Relaxed structures: InOCl on MgAl2S4

In the stack, the two sheets are strained by up to about 3% to share a cell.

The stack (Al16Cl12In12Mg8O12S32), relaxed in r2SCAN+rVV10:
92
Lattice="7.2087 0 0 3.6044 12.4989 0 0 0 32.0211" pbc="T T F"
S 0.003 -0.001 6.963
S 3.608 -0.001 6.963
S 1.805 3.124 6.962
S 5.409 3.124 6.962
S 3.608 6.248 6.963
S 7.212 6.248 6.963
S 5.409 9.373 6.963
S 9.014 9.373 6.963
Al 3.608 2.081 7.949
Al 7.212 2.081 7.949
Al 3.608 8.331 7.949
Al 7.212 8.331 7.949
Al 1.806 5.207 7.951
Al 5.41 5.207 7.951
Al 5.41 11.456 7.95
Al 9.015 11.456 7.95
S 3.6 2.085 10.095
S 7.205 2.085 10.095
S 1.795 5.208 10.096
S 5.399 5.208 10.096
S 3.6 8.334 10.095
S 7.204 8.334 10.095
S 5.399 11.458 10.095
S 9.003 11.458 10.095
Mg 3.59 0.004 11.487
Mg 7.195 0.004 11.487
Mg 1.789 3.129 11.488
Mg 5.393 3.129 11.488
Mg 3.59 6.253 11.487
Mg 7.195 6.253 11.487
Mg 5.393 9.378 11.487
Mg 8.997 9.378 11.487
S 1.794 1.044 12.888
S 5.399 1.044 12.888
S 3.598 4.169 12.893
S 7.202 4.169 12.893
S 5.398 7.292 12.893
S 9.003 7.292 12.893
S 3.597 10.418 12.885
S 7.201 10.418 12.885
Al 1.805 1.038 15.036
Al 5.409 1.038 15.036
Al 3.605 4.166 15.043
Al 7.209 4.166 15.043
Al 5.408 7.289 15.043
Al 9.012 7.289 15.043
Al 3.606 10.419 15.032
Al 7.21 10.419 15.032
S 1.803 3.117 16.025
S 5.407 3.117 16.025
S 3.606 6.248 16.043
S 7.211 6.248 16.043
S 5.406 9.379 16.017
S 9.011 9.379 16.017
S 3.608 12.497 16.028
S 7.213 12.497 16.028
Cl 2.11 0.17 19.457
Cl 5.714 0.17 19.457
Cl 2.12 4.346 19.465
Cl 5.724 4.346 19.465
Cl 5.724 8.49 19.47
Cl 9.329 8.49 19.47
In 0.314 0.17 21.25
In 3.919 0.17 21.25
In 3.918 4.337 21.254
In 7.523 4.337 21.254
In 3.918 8.5 21.257
In 7.522 8.5 21.257
O 3.918 2.253 21.846
O 7.522 2.253 21.846
O 3.919 10.585 21.847
O 7.524 10.585 21.847
O 3.918 6.418 21.853
O 7.522 6.418 21.853
O 2.118 0.17 22.588
O 5.723 0.17 22.588
O 2.116 4.335 22.591
O 5.721 4.335 22.591
O 5.718 8.503 22.594
O 9.323 8.503 22.594
In 2.114 2.252 23.184
In 5.719 2.252 23.184
In 2.116 6.418 23.187
In 5.721 6.418 23.187
In 5.721 10.586 23.185
In 9.326 10.586 23.185
Cl 3.916 2.252 24.973
Cl 7.521 2.252 24.973
Cl 3.919 6.42 24.975
Cl 7.524 6.42 24.975
Cl 3.92 10.586 24.974
Cl 7.524 10.586 24.974
